Relaxed surfaces of Nb3C2Al2 (P63/mmc)

Miller indices refer to the conventional cell with roughly a = 3.1 Å, c = 24.3 Å. A slab's termination, or an adsorbate's site, needn't be the most stable one. Unless it was free, the lattice is the bulk crystal's, which may come from another functional.

A (0001) slab (4 Al, 4 C and 6 Nb atoms), relaxed in r2SCAN with the first 8 atoms held:
14
Lattice="3.1202 0 0 -1.5601 2.7022 0 0 0 36.4708" pbc="T T F"
Nb 0 0 12.164
C 0 1.801 13.497
Nb 1.56 0.901 14.704
Al 0 0 16.937
Al 0 0 19.533
Nb 1.56 0.901 21.767
C 0 1.801 22.973
Nb 0 0 24.307
Al 0 0 7.381
Nb 0 1.801 9.592
C 1.56 0.901 10.829
C 1.56 0.901 25.642
Nb 0 1.801 26.879
Al 0 0 29.09
